Relaxed surfaces of NaLiZnGa2Te5 (P212121)

Miller indices refer to the conventional cell with roughly a = 10.4 Å, b = 10.4 Å, c = 10.4 Å. A slab's termination, or an adsorbate's site, needn't be the most stable one. Unless it was free, the lattice is the bulk crystal's, which may come from another functional.

A (102) slab (40 Ga, 20 Li, 20 Na, 100 Te and 20 Zn atoms), relaxed in r2SCAN+rVV10 with the first 62 atoms held:
200
Lattice="10.4006 0 0 0 23.4278 0 0 0 39.9116" pbc="T T F"
Zn 9.012 10.701 16.455
Te 4.572 3.821 16.775
Ga 3.086 6.057 16.802
Te 4.708 8.065 16.79
Te 9.139 21.535 16.822
Te 0.492 2.241 16.856
Li 3.466 20.291 17.036
Li 8.666 0.755 17.097
Te 9.908 12.981 17.343
Ga 8.287 14.989 17.331
Te 5.693 18.805 17.277
Te 3.939 22.939 17.311
Te 9.772 17.224 17.358
Zn 3.811 10.345 17.678
Li 6.935 6.98 17.834
Te 3.195 15.45 18.069
Ga 2.114 1.025 18.455
Te 8.444 9.098 18.516
Te 5.829 11.966 18.557
Te 1.262 6.061 18.699
Na 9.14 4.029 18.791
Na 6.461 21.645 18.881
Te 1.957 19.564 19.139
Ga 5.544 3.322 19.211
Zn 1.389 16.953 19.183
Ga 10.057 20.884 19.194
Te 7.206 1.339 19.267
Te 2.006 10.332 19.549
Ga 0.343 8.349 19.604
Ga 4.857 14.214 19.621
Zn 6.589 18.145 19.632
Te 7.157 15.534 19.676
Na 1.26 13.454 19.934
Na 3.94 7.642 20.024
Te 6.462 5.609 20.116
Te 3.243 2.573 20.299
Te 0.629 23.132 20.258
Ga 7.314 10.645 20.36
Te 8.395 19.648 20.746
Li 1.735 4.691 20.981
Zn 9.012 1.326 21.137
Te 9.139 12.159 21.504
Te 0.492 16.294 21.538
Te 4.572 17.874 21.457
Ga 3.086 20.109 21.484
Te 4.708 22.118 21.472
Li 3.466 10.916 21.718
Li 8.666 14.807 21.779
Te 9.908 3.605 22.025
Ga 8.287 5.614 22.013
Te 9.772 7.849 22.041
Te 5.693 9.429 21.959
Te 3.939 13.563 21.993
Zn 3.811 0.969 22.36
Li 6.935 21.032 22.516
Te 3.195 6.075 22.752
Ga 2.114 15.077 23.137
Te 5.829 2.591 23.239
Te 8.444 23.15 23.199
Te 1.262 20.114 23.382
Na 9.14 18.081 23.473
Na 6.461 12.269 23.563
Te 4.645 3.739 7.215
Te 5.105 23.055 7.413
Ga 3.584 1.562 7.952
Li 6.791 2.357 8.342
Te 3.053 10.616 8.729
Zn 4.019 5.524 8.915
Te 8.584 4.46 8.953
Te 5.861 7.32 9.184
Te 1.402 1.414 9.324
Te 7.472 20.334 9.537
Na 9.266 22.8 9.577
Na 6.326 17.561 9.651
Te 2.087 14.906 9.755
Te 7.227 10.801 9.862
Ga 5.55 22.063 9.9
Ga 4.894 9.625 10.229
Ga 0.277 3.656 10.266
Te 1.93 5.688 10.312
Na 1.234 8.836 10.533
Zn 2.345 12.347 10.487
Te 3.253 21.118 10.589
Te 6.589 0.97 10.715
Te 0.607 18.56 10.688
Ga 7.421 5.857 10.861
Zn 6.852 13.02 10.915
Te 8.069 15.265 10.95
Na 3.984 2.912 11.027
Ga 0.124 16.114 11.058
Li 1.876 23.185 11.576
Zn 9.007 19.991 11.662
Ga 3.248 15.518 12.039
Te 9.105 7.514 12.1
Li 8.533 10.205 12.144
Te 0.526 11.639 12.228
Te 4.56 13.183 12.218
Te 4.769 17.537 12.295
Li 3.516 6.345 12.396
Te 5.752 4.842 12.59
Te 9.903 22.311 12.647
Ga 8.315 0.932 12.672
Te 9.789 3.168 12.714
Te 3.998 8.981 12.667
Zn 3.667 19.907 12.826
Li 6.992 16.311 13.181
Te 3.121 1.285 13.431
Te 1.109 15.524 13.746
Ga 2.082 10.355 13.838
Te 8.39 18.507 13.818
Te 5.797 21.358 13.858
Na 9.089 13.38 14.116
Na 6.477 7.607 14.188
Zn 1.402 2.907 14.507
Te 1.986 5.515 14.451
Ga 10.068 6.821 14.455
Te 7.266 10.714 14.529
Ga 5.518 12.601 14.694
Ga 4.879 0.163 14.949
Zn 6.605 4.094 14.944
Ga 0.285 17.809 14.901
Te 2.035 19.695 14.866
Te 7.162 1.494 15.008
Na 1.231 22.79 15.243
Te 6.451 14.946 15.434
Na 3.975 17.099 15.377
Te 0.614 9.035 15.613
Te 3.171 11.967 15.68
Ga 7.275 20.06 15.662
Te 8.411 5.611 16.043
Li 1.649 14.167 16.213
Te 1.963 10.162 23.821
Zn 1.388 7.566 23.88
Ga 10.085 11.502 23.861
Te 7.205 15.37 23.935
Ga 5.527 17.336 23.901
Ga 0.355 22.447 24.224
Te 2.053 0.957 24.27
Ga 4.85 4.83 24.337
Zn 6.599 8.752 24.305
Te 7.167 6.145 24.359
Na 1.275 4.07 24.621
Na 3.945 21.743 24.669
Te 0.644 13.73 24.935
Te 6.389 19.635 24.851
Ga 7.319 1.303 25.005
Te 3.219 16.645 24.988
Te 8.34 10.353 25.384
Li 1.828 18.865 25.791
Zn 8.969 15.238 25.861
Te 4.601 8.482 26.117
Te 4.681 12.749 26.131
Te 9.197 2.745 26.163
Ga 3.102 10.702 26.166
Te 0.57 6.851 26.257
Li 8.717 5.375 26.417
Te 9.974 17.575 26.478
Te 5.746 0.043 26.608
Li 3.321 1.399 26.598
Te 3.9 4.123 26.705
Ga 8.294 19.5 26.67
Te 9.859 21.688 26.698
Zn 3.784 15.043 27.058
Li 6.932 11.724 27.248
Na 9.185 8.775 27.837
Te 3.262 20.141 27.808
Te 5.955 16.429 27.862
Ga 2.255 5.807 27.959
Te 8.459 13.786 28.001
Zn 7.662 22.65 28.111
Na 6.506 2.785 28.211
Te 1.393 10.729 28.153
Ga 10.249 2.152 28.534
Te 7.163 5.911 28.544
Ga 5.55 7.973 28.554
Te 2.026 0.775 28.821
Ga 5.114 18.627 28.896
Ga 0.349 13.033 28.991
Te 2.033 15.027 28.995
Te 7.295 20.132 29.03
Na 3.984 12.454 29.282
Zn 0.163 22.526 29.341
Na 0.173 17.401 29.422
Te 6.563 10.218 29.535
Te 0.699 4.399 29.691
Zn 9.26 6.204 29.908
Te 3.445 7.171 29.859
Te 8.5 0.814 30.009
Ga 7.145 15.209 30.06
Ga 2.463 19.806 30.217
Li 1.719 9.264 30.459
Ga 8.793 10.197 30.823
Li 3.809 15.561 31.056
Te 0.374 20.748 31.195
Li 8.478 19.093 31.262
Te 10.19 12.219 31.441
Te 5.657 13.691 31.43
Te 4.233 18.416 31.379
Te 8.735 16.522 31.537
Te 9.898 8.034 31.558

A (101) slab (16 Ga, 8 Li, 8 Na, 40 Te and 8 Zn atoms), relaxed in r2SCAN+rVV10 with the first 44 atoms held:
80
Lattice="10.4006 0 0 0 14.8119 0 0 0 30.8441" pbc="T T F"
Na 9.14 3.631 11.705
Na 3.94 7.448 11.733
Te 9.139 12.202 11.709
Te 3.939 13.689 11.729
Ga 2.114 0.675 12.336
Ga 5.544 3.093 12.327
Li 3.466 11.09 12.305
Te 6.462 5.549 12.462
Te 7.206 1.229 13.007
Te 5.693 9.756 13.004
Te 3.243 2.726 13.596
Li 1.735 4.951 13.574
Te 9.772 8.282 13.58
Na 6.461 12.957 13.628
Ga 10.057 12.335 14.165
Ga 8.287 6.153 14.261
Te 1.957 11.065 14.53
Te 0.629 14.804 14.464
Zn 9.012 1.808 14.786
Te 3.195 6.824 14.816
Te 9.908 4.251 14.907
Zn 1.389 8.602 15.397
Zn 6.589 9.875 15.447
Te 4.708 14.225 15.937
Te 8.395 11.653 16.028
Zn 3.811 1.856 16.058
Te 7.157 7.411 16.314
Te 5.829 3.673 16.38
Ga 3.086 12.323 16.583
Ga 4.857 6.142 16.679
Te 8.444 0.938 17.248
Na 1.26 5.519 17.216
Te 4.572 10.194 17.264
Li 6.935 13.525 17.27
Te 2.006 2.435 17.837
Te 0.492 8.72 17.84
Te 1.262 12.928 18.382
Ga 0.343 0.572 18.517
Ga 7.314 2.99 18.509
Li 8.666 7.386 18.539
Na 3.94 0.034 19.139
Te 9.139 4.788 19.115
Te 3.939 6.274 19.135
Na 9.14 11.028 19.111
Te 3.094 14.049 7.504
Te 4.704 6.923 8.485
Te 6.95 0.381 8.829
Te 5.939 11.131 8.948
Zn 2.895 1.191 9.101
Zn 4.115 9.309 9.235
Ga 4.978 13.614 9.231
Te 5.011 2.761 9.624
Te 8.617 8.491 9.614
Ga 3.469 4.997 9.728
Na 1.218 12.954 9.733
Li 6.947 6.436 9.911
Te 0.628 1.425 10.359
Te 1.962 9.922 10.434
Li 8.531 0.009 10.939
Te 1.187 5.572 10.894
Ga 0.283 8.027 11.101
Ga 7.386 10.302 11.077
Ga 5.483 10.449 19.743
Ga 2.186 8.174 19.768
Li 3.331 3.655 19.905
Te 6.387 12.904 19.95
Te 7.162 8.554 20.41
Te 5.829 2.239 20.485
Li 1.747 12.04 20.933
Na 6.419 5.522 21.111
Ga 8.67 13.479 21.116
Te 10.212 0.904 21.221
Te 3.416 9.985 21.23
Ga 10.178 4.862 21.613
Zn 9.315 9.167 21.609
Zn 8.095 2.474 21.743
Te 0.738 7.345 21.896
Te 1.75 3.283 22.016
Te 9.905 11.553 22.359
Te 8.294 4.427 23.34

A (001) slab (8 Ga, 4 Li, 4 Na, 20 Te and 4 Zn atoms), relaxed in r2SCAN+rVV10 with the first 20 atoms held:
40
Lattice="10.4006 0 0 0 10.4797 0 0 0 26.5643" pbc="T T F"
Zn 3.811 10.047 11.133
Te 6.462 4.721 11.198
Te 8.444 8.557 11.326
Li 1.735 3.513 11.562
Te 9.908 2.075 12.01
Na 3.94 6.581 12.024
Ga 0.343 7.4 11.964
Te 5.829 0.625 12.644
Te 2.006 9.2 12.8
Ga 8.287 3.878 12.897
Ga 7.314 9.117 13.667
Te 3.195 3.96 13.764
Te 9.772 5.865 13.921
Na 1.26 1.341 14.54
Ga 4.857 2.161 14.6
Te 5.693 7.315 14.554
Li 3.466 8.753 15.003
Te 7.157 3.317 15.239
Zn 1.389 4.807 15.432
Te 9.139 9.961 15.367
Te 4.847 4.75 7.526
Te 7.18 1.359 8.49
Ga 3.503 6.368 8.903
Te 4.722 8.542 9.215
Ga 5.332 2.937 9.429
Na 9.085 3.607 9.356
Li 6.839 6.927 9.669
Te 3.086 1.807 9.947
Te 1.194 5.794 10.025
Zn 8.067 0.691 10.787
Zn 7.534 5.931 15.777
Te 4.006 0.554 16.54
Te 2.114 7.047 16.618
Li 8.762 1.687 16.896
Ga 10.269 8.177 17.135
Na 6.516 8.847 17.209
Te 0.478 3.302 17.349
Ga 1.697 1.128 17.661
Te 8.42 6.599 18.074
Te 0.353 9.99 19.039

A (201) slab (24 Ga, 12 Li, 12 Na, 60 Te and 12 Zn atoms), relaxed in r2SCAN+rVV10 with the first 46 atoms held:
120
Lattice="10.4006 0 0 0 23.4115 0 0 0 28.6466" pbc="T T F"
Te 0.629 4.96 11.654
Ga 4.857 11.495 11.81
Te 5.693 23.121 11.865
Te 0.492 14.309 12.096
Ga 10.057 2.524 12.151
Te 5.829 9.058 12.307
Na 1.26 11.075 12.516
Zn 3.811 7.234 12.577
Na 9.14 16.9 12.571
Te 6.462 18.959 12.683
Te 1.957 1.435 12.899
Te 9.772 21.906 12.879
Te 4.708 4.878 13.234
Li 8.666 13.264 13.18
Ga 5.544 16.586 13.331
Li 1.735 18.744 13.926
Te 8.444 6.739 13.996
Zn 6.589 0.595 14.146
Te 8.395 2.466 14.134
Te 2.006 8.346 14.081
Te 3.939 12.398 14.098
Ga 2.114 14.295 14.104
Ga 8.287 20.101 14.198
Ga 3.086 3.278 14.449
Ga 7.314 9.084 14.542
Te 9.139 10.981 14.549
Te 3.195 20.913 14.512
Zn 1.389 22.784 14.501
Te 7.206 15.033 14.566
Li 6.935 4.635 14.72
Te 3.243 16.64 14.651
Ga 0.343 6.793 15.316
Te 9.908 18.501 15.413
Li 3.466 10.115 15.466
Te 7.157 21.944 15.747
Te 4.572 1.473 15.768
Te 1.262 4.42 15.964
Na 3.94 6.479 16.075
Na 6.461 12.304 16.13
Zn 9.012 16.145 16.07
Te 0.629 14.321 16.339
Ga 4.857 20.855 16.495
Te 5.693 9.07 16.551
Te 0.492 0.258 16.781
Ga 10.057 11.884 16.837
Te 5.829 18.419 16.993
Te 0.64 5.235 7.309
Te 5.768 23.371 7.695
Na 1.27 1.945 7.915
Te 6.568 9.576 7.893
Na 8.952 7.389 7.961
Te 9.985 12.221 7.957
Te 2.115 15.474 8.09
Te 4.739 19.01 8.387
Zn 4.188 21.543 8.47
Ga 10.124 14.659 8.683
Te 3.9 3.099 9.03
Te 8.304 16.375 9.033
Te 8.588 20.883 9.018
Li 9.4 4.359 9.21
Li 1.657 9.588 9.224
Ga 2.186 4.926 9.334
Ga 8.301 10.785 9.397
Te 1.99 22.471 9.42
Ga 2.967 17.585 9.563
Ga 5.778 7.855 9.652
Te 3.289 11.642 9.81
Ga 7.285 23.044 9.776
Te 9.048 1.703 9.868
Te 7.105 5.708 10.006
Te 3.219 7.445 9.967
Zn 6.63 14.803 10.018
Li 7.002 18.956 9.984
Zn 2.443 14.002 10.313
Ga 0.245 20.92 10.568
Li 3.527 0.969 10.657
Te 9.861 9.162 10.712
Te 4.451 15.713 11.048
Te 7.176 12.536 11.085
Na 6.221 2.86 11.203
Te 1.215 18.514 11.222
Zn 9.062 6.719 11.387
Na 3.854 20.612 11.516
Na 9.055 2.767 17.131
Zn 3.862 16.66 17.259
Te 6.416 4.865 17.424
Na 1.02 20.519 17.444
Te 9.651 7.666 17.598
Te 1.976 10.843 17.562
Te 4.661 14.217 17.935
Li 8.728 22.41 17.99
Ga 5.445 2.459 18.079
Zn 7.644 9.377 18.334
Zn 1.43 8.576 18.629
Te 1.905 17.671 18.64
Li 1.802 4.423 18.662
Te 8.419 15.933 18.68
Te 8.489 11.737 18.836
Te 3.848 21.676 18.779
Ga 2.085 0.335 18.871
Ga 0.577 15.524 18.995
Ga 8.167 5.794 19.084
Te 7.19 0.908 19.227
Ga 3.101 12.594 19.25
Ga 7.386 18.453 19.312
Li 6.857 13.791 19.423
Li 4.2 19.02 19.436
Te 3.388 2.496 19.628
Te 3.103 7.004 19.614
Te 9.1 20.28 19.617
Ga 4.923 8.72 19.963
Zn 9.389 1.835 20.177
Te 9.939 4.369 20.259
Te 7.315 7.905 20.557
Te 4.785 11.158 20.69
Na 3.751 15.99 20.686
Na 6.471 21.434 20.732
Te 1.368 13.803 20.754
Te 0.567 0.008 20.951
Te 5.84 18.144 21.337
